Relaxed structures: amorphous Y35Si30B27Al8 oxide

A learned potential made each cell by melting and quenching, and DFT then relaxed it at 0 K.

A cell of the glass, with its volume free (Al3B10O61Si11Y13), relaxed in r2SCAN+rVV10:
98
Lattice="10.6071 0 0 0 10.6071 0 0 0 10.6071" pbc="T T T"
Y 4.88 10.232 0.391
O 3.762 5.604 0.615
O 2.726 9.798 0.69
O 0.972 1.14 0.884
Y 6.783 4.481 0.899
O 6.375 2.144 0.985
O 2.101 3.526 0.993
O 8.887 4.258 1.014
Si 7.58 1.051 1.215
Y 10.13 7.716 1.179
Y 10.442 2.887 1.526
Si 3.284 4.391 1.605
O 6.84 10.273 1.572
Si 1.637 10.497 1.616
O 4.685 3.604 1.844
O 0.461 9.484 2.124
O 4.572 1.207 2.235
B 5.428 2.381 2.159
O 0.772 6.224 2.184
O 8.439 1.581 2.509
O 8.272 7.764 2.477
O 6.598 5.605 2.707
B 1.154 5.237 2.935
O 2.332 0.278 3.087
O 2.605 4.926 3.119
O 6.293 2.704 3.294
Si 7.524 6.657 3.422
O 0.223 4.333 3.536
Si 3.91 0.475 3.564
B 7.665 2.179 3.655
Y 7.098 9.62 3.668
O 4.716 9.652 3.716
O 8.445 3.282 4.157
Y 0.337 9.789 4.291
O 8.701 5.906 4.38
Si 9.459 4.447 4.545
O 2.536 7.206 4.485
O 6.789 7.613 4.554
O 7.332 1.159 4.657
O 4.172 1.289 4.89
O 8.886 9.533 4.887
O 10.392 1.219 4.991
Al 3.206 5.542 5.002
O 0.214 7.646 5.148
B 1.356 6.962 5.198
O 2.147 9.835 5.542
O 1.762 2.339 5.596
Y 5.71 2.534 5.608
O 3.723 3.954 5.588
Y 4.005 8.561 5.583
B 0.625 1.694 5.944
O 1.555 5.725 5.86
O 4.507 6.372 5.979
O 9.911 4.346 6.071
Y 8.551 7.73 6.122
Y 8.668 0.717 6.443
Si 2.791 3.085 6.604
B 1.515 9.229 6.598
O 7.177 9.629 6.863
O 0.255 9.735 6.953
O 7.588 2.541 7.072
O 6.07 4.509 7.057
Al 0.567 4.892 7.121
O 2.121 8.164 7.161
O 0.263 1.519 7.285
Si 5.424 6.014 7.297
O 6.692 6.987 7.498
O 5.594 0.953 7.596
O 3.699 2.28 7.633
O 4.565 9.151 7.555
O 1.839 3.848 7.688
Si 5.912 9.983 7.842
B 0.256 0.164 8.018
O 9.372 7.596 8.104
Si 6.905 3.518 8.15
B 4.793 1.777 8.547
O 9.505 0.146 8.616
O 10.517 5.543 8.577
O 4.425 6.002 8.613
O 1.359 0.093 8.881
O 5.672 2.875 8.997
B 10.18 6.896 9.069
O 7.847 4.29 9.181
Y 2.381 8.744 9.253
Y 7.586 7.805 9.414
O 6.374 9.732 9.389
Y 1.858 2.207 9.543
O 4.128 1.118 9.63
O 0.651 7.59 9.747
Al 9.47 4.613 9.883
B 9.076 10.495 9.907
O 10.601 3.248 9.982
O 9.2 6.441 10.221
Si 4.637 6.513 10.174
O 4.241 8.058 10.297
O 6.219 6.352 10.474
O 9.021 9.277 10.471
O 8.603 1.028 10.587

A cell of the glass, with its volume free (Al3B10O61Si11Y13), relaxed in r2SCAN+rVV10:
98
Lattice="10.5621 0 0 0 10.5621 0 0 0 10.5621" pbc="T T T"
O 2.995 5.262 0.011
O 9.434 3.978 0.11
B 5.947 5.872 0.103
Y 1.124 4.088 0.164
O 1.077 9.99 0.183
O 1.718 1.913 0.426
O 7.219 6.026 0.556
B 3.561 6.345 0.581
Si 8.472 2.808 0.716
O 8.151 9.342 0.652
Al 4.678 0.49 0.937
O 4.931 6.337 0.917
O 2.985 7.551 0.906
O 0.553 7.437 1.017
O 9.248 1.537 1.266
B 1.757 7.976 1.353
O 5.06 2.144 1.524
Y 6.795 7.912 1.738
O 3.185 0.003 1.804
O 7.528 3.29 2.035
O 5.721 9.944 2.033
Y 0.802 0.528 2.095
O 0.884 4.798 2.387
Si 6.047 2.754 2.629
O 1.723 8.739 2.55
O 8.762 7.131 2.824
O 0.362 2.538 3.026
B 1.119 3.658 3.097
O 9.588 10.31 3.149
Y 0.294 7.013 3.311
Si 3.08 9.853 3.3
O 6.687 1.424 3.457
O 6.594 6.55 3.492
Y 8.916 1.815 3.641
B 7.943 6.411 3.639
Si 5.898 10.523 3.569
O 5.464 3.713 3.752
O 2.263 3.585 3.922
O 3.823 8.508 3.889
O 4.361 0.333 3.965
O 1.937 0.11 4.164
O 2.922 6.12 4.364
B 9.674 9.812 4.428
O 8.384 5.541 4.627
O 6.734 9.633 4.554
O 10.404 8.718 4.759
Si 2.242 4.782 5.06
Si 3.596 7.449 5.063
Y 6.034 5.237 5.204
O 0.679 5.261 5.205
Y 3.315 1.817 5.327
O 9.252 0.162 5.427
O 9.158 3.192 5.389
O 4.949 7.057 5.818
Al 9.604 5.058 5.856
O 2.449 7.958 6.144
O 5.422 1.529 6.218
O 1.323 1.884 6.151
O 3.15 4.15 6.213
Y 0.926 10.161 6.367
O 9.491 6.776 6.631
Y 7.173 10.382 6.635
B 6.105 2.548 6.751
O 3.146 0.154 6.863
O 5.73 3.834 6.901
B 8.123 7.084 6.855
O 7.562 8.281 6.852
Si 8.935 2.794 6.965
O 7.438 2.164 7.118
O 7.257 6.042 7.176
O 9.246 4.317 7.49
Si 2.415 7.376 7.724
O 9.849 1.86 7.839
Al 1.001 2.252 7.801
O 10.555 8.705 7.808
O 5.293 9.682 7.849
B 10.302 7.279 7.854
O 3.648 6.39 8.004
O 1.031 6.593 7.975
Y 5.639 7.474 8.031
Si 3.767 10.071 8.186
Y 3.918 4.226 8.445
O 2.864 8.724 8.545
O 1.345 0.698 8.564
O 1.789 3.507 8.706
O 8.061 10.091 8.773
O 9.424 6.929 9.013
O 5.126 2.498 9.21
Y 8.123 5.168 9.228
O 5.768 5.465 9.369
O 3.576 0.252 9.762
B 6.177 2.008 9.818
Y 9.908 8.887 9.932
Si 1.936 0.609 10.036
O 7.364 2.714 10.042
O 6.11 8.5 10.046
Si 7.111 9.797 10.02
O 6.164 0.617 10.308

A cell of the glass, with its volume free (Al3B10O61Si11Y13), relaxed in r2SCAN+rVV10:
98
Lattice="10.7323 0 0 0 10.7323 0 0 0 10.7323" pbc="T T T"
O 5.885 0.165 0.123
O 8.75 6.64 0.096
O 9.691 8.881 0.168
O 4.599 5.302 0.27
B 5.413 1.314 0.744
B 8.97 7.867 0.699
O 2.521 3.89 0.791
O 4.049 1.406 0.884
Y 3.743 9.927 0.931
O 1.95 8.442 0.995
O 0.933 1.992 1.121
Y 9.954 5.028 1.328
O 6.271 2.164 1.398
Si 1.942 6.862 1.389
O 9.643 0.455 1.639
O 6.269 6.463 1.759
O 8.452 8.054 1.974
Si 10.391 1.814 2.112
O 0.496 6.617 2.069
Y 0.235 9.42 2.125
Al 4.739 5.496 2.198
O 9.467 3.128 2.289
O 4.692 3.7 2.449
O 3.107 6.284 2.359
Y 2.788 2.302 2.515
B 5.899 2.997 2.479
Si 7.588 6.824 2.663
O 2.214 10.568 2.652
O 8.481 5.502 2.89
O 4.721 9.496 2.953
O 6.69 3.092 3.533
O 0.415 1.744 3.608
O 1.508 3.866 3.559
B 5.335 10.543 3.588
O 4.471 0.933 3.768
Al 3.086 9.595 3.839
O 1.934 8.254 3.957
O 4.936 5.893 4.068
O 7.158 7.395 4.094
O 6.563 10.595 4.117
B 0.546 3.071 4.17
O 10.31 9.304 4.287
Y 8.436 3.744 4.456
Y 2.136 5.775 4.485
B 4.364 1.618 5.025
Si 6.11 6.53 4.963
Si 0.61 8.227 4.953
O 10.489 3.496 5.139
O 0.288 6.679 5.084
O 3.195 2.204 5.223
O 8.22 1.564 5.305
O 3.803 9.492 5.421
Si 6.835 0.747 5.498
O 7.056 5.375 5.772
O 5.451 1.552 5.86
Y 9.52 10.585 6.04
O 5.652 7.599 6.081
O 3.239 6.952 6.35
Si 4.222 8.299 6.398
O 1.063 8.857 6.426
O 2.384 4.67 6.51
O 7.13 10.433 6.691
O 0.499 0.961 6.852
O 4.916 4.804 7.013
O 9.543 8.625 7.046
Y 2.181 2.562 7.205
Si 6.508 4.944 7.295
Si 3.499 5.55 7.258
B 0.144 8.435 7.385
O 7.078 3.462 7.594
B 10.486 1.418 7.928
O 4.254 8.812 7.907
O 10.54 2.831 7.979
O 3.653 1.011 8.214
O 9.56 5.311 8.207
O 6.845 6.067 8.398
O 9.599 0.609 8.549
Y 5.653 10.478 8.454
Y 8.841 7.287 8.623
O 0.454 7.855 8.55
B 7.461 2.69 8.695
O 3.583 6.077 8.789
O 6.985 1.471 8.941
Si 9.798 3.935 8.926
B 2.67 0.662 9.102
O 2.642 3.835 9.151
O 1.608 1.537 9.283
Y 2.56 8.066 9.292
O 8.438 3.221 9.532
O 7.274 8.929 9.451
O 2.645 10.216 9.772
O 0.026 3.984 10.251
Si 3.152 4.919 10.303
Y 5.953 6.975 10.255
Y 8.338 10.731 10.313
Al 1.512 2.926 10.404
O 2.05 6.182 10.636
O 4.381 8.226 10.58

A cell of the glass, with its volume free (Al3B10O61Si11Y13), relaxed in r2SCAN+rVV10:
98
Lattice="10.4789 0 0 0 10.4789 0 0 0 10.4789" pbc="T T T"
O 5.372 9.034 0.015
O 5.574 0.91 0.286
O 6.874 4.199 0.27
O 10.232 5.373 0.308
Y 7.776 1.916 0.543
O 7.575 7.756 0.727
O 9.855 0.84 0.809
O 1.103 2.964 0.947
O 3.962 3.705 0.925
Y 2.1 5.252 0.923
O 5.524 6.339 1.124
Si 2.139 8.734 1.258
Si 6.592 5.217 1.57
O 1.443 7.308 1.569
Y 9.655 6.837 1.879
O 1.298 9.979 1.882
Si 10.22 10.322 2.003
O 9.09 3.049 2.104
Y 5.848 8.371 2.121
O 9.266 9.034 2.061
Si 0.178 3.283 2.247
O 3.505 8.882 2.191
O 7.937 5.522 2.374
Si 4.266 3.971 2.487
O 6.828 2.048 2.709
O 5.807 4.388 2.782
O 0.554 4.786 2.752
O 7.097 10.18 2.766
O 3.192 5.093 2.905
B 6.338 0.829 2.951
O 4.997 0.562 3.344
O 3.85 2.674 3.373
O 9.787 0.422 3.475
O 0.811 2.344 3.49
B 3.486 8.667 3.577
Al 8.496 9.27 3.741
B 4.161 1.469 3.912
O 4.407 7.757 3.938
Y 7.99 3.699 4
O 7.178 7.962 3.991
O 9.935 7.946 4.14
B 10.416 1.471 4.321
O 2.643 9.298 4.457
Y 1.906 4.161 4.554
O 9.465 2.261 5.024
O 9.285 5.436 5.03
O 3.476 1.234 5.09
O 1.398 6.293 5.134
B 6.35 7.983 5.107
Si 10.29 6.719 5.187
O 0.854 0.658 5.251
O 8.264 9.966 5.413
Si 2.394 0.096 5.458
O 4.013 4.445 5.542
O 5.852 9.196 5.61
O 6.269 1.437 5.651
Y 3.808 6.574 5.735
O 6.105 6.839 5.831
Si 6.802 10.454 6.025
O 7.471 3.903 6.275
Y 10.244 9.561 6.519
O 1.15 3.448 6.611
O 9.767 7.416 6.596
Y 5.42 3.179 6.714
Y 7.915 6.06 6.943
O 2.346 10.091 6.97
Y 9.351 2.88 7.187
O 2.619 5.528 7.479
O 9.159 0.573 7.708
Si 2.164 3.974 7.741
O 6.884 10.414 7.676
O 3.895 7.401 7.855
O 3.489 3.106 8.012
O 9.394 4.949 8.149
B 8.062 0.066 8.338
B 3.18 6.377 8.439
O 0.688 9.09 8.467
O 6.252 5.187 8.582
O 7.563 7.702 8.589
Al 2.328 10.026 8.809
O 0.808 6.727 8.866
O 6.135 2.844 8.962
O 4.121 0.073 9.092
O 1.281 4.177 9.127
B 0.323 7.974 9.134
Si 0.033 5.302 9.225
O 1.742 1.154 9.434
B 6.407 4.104 9.394
O 9.354 2.53 9.452
Y 5.466 7.131 9.454
O 3.392 6.052 9.732
O 8.089 10.073 9.662
Y 3.843 2.124 9.913
Si 8.202 8.426 9.896
O 9.793 8.053 10.087
B 5.062 10.292 10.092
Al 0.339 1.887 10.19
O 2.473 8.917 10.209

A cell of the glass, with its volume free (Al3B10O63Si12Y13), relaxed in r2SCAN+rVV10:
101
Lattice="10.869 0 0 0 10.869 0 0 0 10.869" pbc="T T T"
O 7.05 3.219 0.04
O 3.818 3.921 0.02
O 9.909 7.194 0.195
O 2.704 10.401 0.157
O 4.689 9.024 0.308
O 9.806 9.858 0.528
B 3.395 9.285 0.551
Y 1.778 2.831 0.848
Y 8.947 1.523 0.949
O 0.32 1.298 1.187
Y 10.094 5.248 1.318
O 6.807 0.126 1.362
O 2.586 8.439 1.353
O 3.674 1.849 1.601
Y 5.363 3.474 1.65
O 4.978 5.885 1.621
Y 0.728 10.257 1.889
O 9.41 3.369 2.008
O 7.012 7.313 1.981
O 1.358 4.797 2.088
Y 8.051 9.182 2.35
B 3.667 0.889 2.529
B 3.042 7.83 2.506
Si 6.162 6.154 2.687
O 9.3 0.157 2.797
O 6.977 4.783 2.808
Si 6.427 0.611 2.895
O 10.063 8.257 2.919
O 2.752 10.824 2.877
O 7.062 2.092 2.983
O 2.255 6.815 3.047
B 1.909 5.48 3.08
O 4.838 0.803 3.317
O 4.081 8.232 3.253
O 9.776 5.64 3.538
O 4.399 3.793 3.595
O 6.711 10.19 3.84
Y 8.495 3.641 3.892
O 2.092 2.398 3.996
Si 9.8 7.161 4.056
O 0.53 0.251 4.2
Si 9.729 0.289 4.341
O 5.818 6.592 4.29
O 2.238 4.975 4.364
Si 3.121 3.568 4.471
O 8.272 7.453 4.699
Y 4.12 9.958 4.673
O 9.314 1.741 4.933
Si 1.614 1.184 5.001
O 2.203 8.673 5.064
Y 3.597 6.81 5.162
O 9.27 9.979 5.27
Si 7.019 6.663 5.384
O 10.701 7.377 5.391
O 2.913 0.572 5.721
O 7.455 5.152 5.794
O 3.43 3.333 6.081
Si 1.132 8.071 6.079
O 0.81 1.885 6.24
O 9.488 3.827 6.366
O 4.656 8.515 6.391
Al 9.987 2.172 6.535
O 4.549 5.415 6.531
O 6.781 7.587 6.7
O 1.981 6.882 6.847
B 4.103 4.241 6.924
Y 8.883 8.787 6.933
Si 8.429 4.775 7.096
O 0.455 9.063 7.174
B 5.604 8.194 7.325
O 9.017 6.161 7.657
O 9.399 1.258 7.834
Y 2.457 1.844 7.866
O 7.731 10.376 7.989
O 4.158 3.728 8.23
O 7.598 3.939 8.229
B 1.35 9.476 8.29
O 1.701 10.734 8.321
O 1.295 3.677 8.395
B 8.448 0.589 8.523
Al 1.976 6.797 8.629
O 5.683 8.379 8.654
O 9.491 8.293 8.994
O 0.491 5.85 9.076
O 1.745 8.448 9.099
B 0.681 4.409 9.305
O 3.397 6.081 9.347
Al 9.66 6.478 9.305
O 4.359 0.469 9.465
Si 4.207 4.706 9.569
O 5.822 5.207 9.701
O 8.115 0.887 9.819
Si 7.274 4.332 9.792
Y 6.265 10.405 9.87
O 2.416 1.661 10.029
B 3.181 0.541 10.142
O 8.42 5.426 10.206
O 0.212 4.015 10.532
Si 9.251 8.617 10.57
Y 5.864 7.255 10.775
O 7.618 8.693 10.79

A cell of the glass, with its volume free (Al3B10O61Si11Y13), relaxed in r2SCAN+rVV10:
98
Lattice="10.5501 0 0 0 10.5501 0 0 0 10.5501" pbc="T T T"
B 6.779 8.761 0.022
Si 9.549 7.796 0.293
Si 7.955 3.081 0.444
O 9.573 3.069 0.528
O 2.007 5.182 0.537
O 4.862 1.675 0.559
O 7.966 8.286 0.56
O 6.166 9.857 0.58
Si 2.834 6.616 0.694
O 1.401 0.095 0.993
Si 6.058 0.833 1.135
O 7.547 1.566 1.063
Y 3.473 3.207 1.246
Si 6.432 5.39 1.491
O 7.608 4.248 1.553
Y 10.399 4.801 1.61
Y 9.952 1.113 1.68
O 10.213 8.275 1.666
O 4.988 4.691 1.775
O 2.846 7.035 2.248
O 6.51 6.563 2.607
O 3.604 9.756 2.642
Y 1.577 9.047 2.685
O 5.785 0.709 2.766
O 0.645 3.122 2.837
O 8.715 10.278 2.993
O 3.508 1.832 3.148
O 9.579 6.027 3.21
Y 8.226 8.062 3.15
O 0.452 0.278 3.433
Si 4.281 0.37 3.448
O 9.041 2.445 3.483
O 3.118 4.113 3.553
Y 4.392 6.007 3.588
B 10.309 2.761 3.817
B 9.818 10.242 3.982
B 3.229 2.857 4.067
Y 7.297 1.09 4.376
O 6.697 9.215 4.368
B 9.271 5.991 4.534
O 10.123 8.881 4.478
O 4.527 0.227 5.032
O 8.231 6.738 4.997
O 9.306 0.489 5.149
O 4.751 7.957 5.079
O 0.213 2.689 5.198
O 6.452 3.019 5.156
O 2.149 8.821 5.151
O 5.511 5.231 5.348
O 2.828 6.313 5.274
B 5.838 8.838 5.307
O 3.072 2.618 5.381
O 10.094 5.288 5.419
B 5.693 3.945 5.758
Si 3.225 7.786 5.817
Si 10.34 1.349 6.047
Y 1.844 4.409 6.02
Al 0.562 9.102 5.975
O 1.044 0.343 6.311
O 6.881 0.85 6.554
B 9.612 4.883 6.694
Y 6.875 6.505 6.746
O 6.275 8.839 6.689
Y 3.227 0.8 6.783
O 8.284 4.665 6.878
O 5.28 3.682 7.112
O 0.484 7.646 7.184
O 9.618 9.598 7.221
O 9.475 1.744 7.379
O 3.373 8.166 7.362
Y 7.363 2.796 7.512
O 0.074 4.673 7.571
Si 6.425 10.256 7.585
O 2.397 2.595 7.811
O 2.744 5.331 7.798
Si 9.665 8.157 7.948
O 8.458 7.174 7.972
O 4.93 10.531 8.144
Al 4.313 4.704 8.233
Al 9.252 0.301 8.439
O 5.438 6.037 8.477
O 7.584 10.362 8.753
Y 1.079 6.128 8.905
O 2.287 10.454 8.918
B 2.707 2.808 9.095
Y 3.795 8.877 9.297
O 3.754 3.61 9.518
O 10.05 8.559 9.491
O 7.292 3.173 9.565
O 6.028 8.087 9.631
O 10.31 0.704 9.755
B 5.632 6.618 9.793
Si 1.383 0.626 10.03
O 1.997 2.205 10.161
O 2.042 7.687 10.288
O 6.579 5.928 10.54
O 9.869 6.233 10.543
O 4.285 6.747 10.479
